Relaxed structures: I41/amd Sn(100) on P-421c Pd4Se(100)

5 cells of Sn(100) on 3 of Pd4Se(100), with [010] along [001]; the film is strained by −1.0% and −2.7% in the plane and +1.5% along its normal. The learned potential PET-MAD placed the film on the substrate, for up to three pairs of terminations. DFT then relaxed up to 6 Å on each side of the interface, with the rest of the substrate held and the rest of the film rigid, and the same atoms of each slab alone.

The strained slab of I41/amd Sn(100) alone (Sn40), relaxed in r2SCAN+rVV10:
40
Lattice="0 5.6772 0 -15.7651 0 0 0 0 22.4" pbc="T T F"
Sn -13.121 2.43 6.776
Sn -9.967 2.43 6.776
Sn -6.815 2.43 6.776
Sn -3.662 2.43 6.776
Sn -0.508 2.43 6.776
Sn -14.784 5.269 6.775
Sn -11.63 5.269 6.774
Sn -8.477 5.269 6.774
Sn -5.325 5.269 6.774
Sn -2.172 5.269 6.775
Sn -13.198 2.43 9.699
Sn -10.045 2.43 9.699
Sn -6.892 2.43 9.699
Sn -3.739 2.43 9.699
Sn -0.586 2.43 9.699
Sn -14.708 5.268 9.699
Sn -11.555 5.268 9.699
Sn -8.402 5.268 9.699
Sn -5.249 5.268 9.699
Sn -2.096 5.268 9.698
Sn -12.965 2.427 12.687
Sn -9.812 2.427 12.687
Sn -6.659 2.427 12.687
Sn -3.506 2.427 12.687
Sn -0.353 2.427 12.687
Sn -14.94 5.27 12.687
Sn -11.787 5.27 12.687
Sn -8.634 5.27 12.687
Sn -5.481 5.27 12.687
Sn -2.328 5.27 12.687
Sn -13.326 2.433 15.66
Sn -10.173 2.433 15.66
Sn -7.02 2.433 15.66
Sn -3.866 2.433 15.66
Sn -0.714 2.433 15.66
Sn -14.571 5.271 15.659
Sn -11.418 5.271 15.659
Sn -8.265 5.271 15.659
Sn -5.112 5.271 15.659
Sn -1.959 5.271 15.659

The interface (Pd60Se15Sn40), relaxed in r2SCAN+rVV10:
115
Lattice="0 5.6772 0 -15.7651 0 0 0 0 38.4" pbc="T T F"
Pd -11.921 4.692 7.643
Pd -6.666 4.692 7.643
Pd -1.411 4.692 7.643
Pd -11.243 2.062 8.194
Pd -5.988 2.062 8.194
Pd -0.733 2.062 8.194
Pd -13.73 1.083 8.349
Pd -8.475 1.083 8.349
Pd -3.22 1.083 8.349
Pd -14.329 3.742 8.61
Pd -9.074 3.742 8.61
Pd -3.819 3.742 8.61
Se -15.691 5.673 9.227
Se -10.436 5.673 9.227
Se -5.181 5.673 9.227
Pd -11.993 3.767 10.156
Pd -6.738 3.767 10.156
Pd -1.483 3.767 10.156
Pd -12.359 0.884 10.685
Pd -7.104 0.884 10.685
Pd -1.849 0.884 10.685
Pd -15.051 1.993 10.798
Pd -9.796 1.993 10.798
Pd -4.541 1.993 10.798
Pd -14.58 4.824 11.309
Pd -9.325 4.824 11.309
Pd -4.07 4.824 11.309
Se -13.157 2.839 12.053
Se -7.902 2.839 12.053
Se -2.647 2.839 12.053
Pd -11.728 4.797 12.709
Pd -6.473 4.797 12.709
Pd -1.218 4.797 12.709
Pd -11.184 1.958 13.253
Pd -5.929 1.958 13.253
Pd -0.674 1.958 13.253
Pd -13.812 0.88 13.445
Pd -8.557 0.88 13.445
Pd -3.302 0.88 13.445
Pd -14.355 3.719 13.988
Pd -9.1 3.719 13.988
Pd -3.845 3.719 13.988
Se -15.748 5.673 14.636
Se -10.515 5.65 14.622
Se -5.268 5.673 14.568
Pd -1.344 3.724 15.35
Pd -11.926 3.731 15.374
Pd -6.643 3.794 15.387
Pd -12.484 0.879 15.823
Pd -7.22 0.92 15.838
Pd -1.943 0.918 15.853
Pd -4.561 1.917 15.951
Pd -9.844 1.962 16.058
Pd -15.076 1.853 16.195
Pd -3.999 4.84 16.558
Pd -14.498 4.678 16.724
Pd -9.241 4.815 16.72
Se -7.823 2.871 17.225
Se -2.642 2.933 17.213
Se -13.036 2.777 17.338
Pd -11.842 4.91 18.002
Se -0.114 0.423 18.299
Pd -5.481 3.063 18.265
Se -10.124 0.957 18.373
Pd -6.99 5.412 18.4
Se -4.719 0.665 18.459
Pd -0.586 3.062 18.518
Pd -2.427 5.209 18.934
Pd -14.298 4.467 19.647
Pd -11.911 2.628 19.678
Pd -9.539 4.364 19.697
Pd -3.035 2.307 19.835
Pd -14.544 1.603 20.169
Pd -8.396 1.223 20.332
Sn -7.128 3.488 20.322
Pd -4.808 4.715 20.43
Sn -12.189 0.076 20.538
Sn -0.881 2.949 21.241
Sn -2.639 0.154 21.559
Sn -10.246 2.662 21.762
Sn -13.357 3.164 21.911
Sn -15.438 5.619 21.948
Sn -6.389 0.531 21.997
Sn -4.451 2.714 22.024
Sn -9.651 5.489 22.24
Sn -1.135 2.873 24.544
Sn -2.452 0.062 24.659
Sn -7.437 2.907 24.686
Sn -11.891 5.659 24.719
Sn -14.996 0.015 24.811
Sn -5.561 0.067 24.814
Sn -13.778 2.841 24.785
Sn -10.596 2.81 24.787
Sn -8.62 0.059 24.927
Sn -4.288 2.95 24.852
Sn -15.413 0.042 27.775
Sn -12.26 0.042 27.775
Sn -9.107 0.042 27.775
Sn -5.954 0.042 27.775
Sn -2.801 0.042 27.775
Sn -13.438 2.876 27.775
Sn -10.285 2.876 27.775
Sn -7.132 2.876 27.775
Sn -3.979 2.876 27.775
Sn -0.826 2.876 27.775
Sn -15.044 0.043 30.747
Sn -11.891 0.043 30.747
Sn -8.738 0.043 30.747
Sn -5.585 0.043 30.747
Sn -2.432 0.043 30.747
Sn -13.798 2.882 30.749
Sn -10.646 2.882 30.749
Sn -7.492 2.882 30.749
Sn -4.339 2.882 30.749
Sn -1.186 2.882 30.749
